Relaxed structures: BN on ZrSeS

In the stack, the two sheets are strained by up to about 3% to share a cell.

The stack (B9N9S4Se4Zr4), relaxed in r2SCAN+rVV10:
30
Lattice="7.4875 0 0 -3.7438 6.4844 0 0 0 20.3677" pbc="T T F"
Se 1.872 1.081 7.004
Se 5.616 1.081 7.004
Se 0 4.323 7.004
Se 3.744 4.323 7.004
Zr 0 0 8.62
Zr 3.744 0 8.621
Zr -1.872 3.242 8.621
Zr 1.872 3.243 8.621
S 0 2.162 10.003
S 3.744 2.162 10.003
S -1.872 5.403 10.003
S 1.872 5.404 10.003
B 0.31 0.17 13.369
B 2.805 0.17 13.368
B 5.302 0.17 13.365
N 0.31 1.61 13.373
N 2.805 1.611 13.37
N 5.302 1.611 13.367
B -0.938 2.331 13.366
B 1.558 2.331 13.368
B 4.054 2.331 13.365
N -0.938 3.772 13.365
N 1.558 3.772 13.366
N 4.054 3.773 13.367
B -2.186 4.493 13.366
B 0.31 4.493 13.364
B 2.806 4.493 13.365
N -2.186 5.934 13.373
N 0.31 5.934 13.365
N 2.806 5.934 13.368
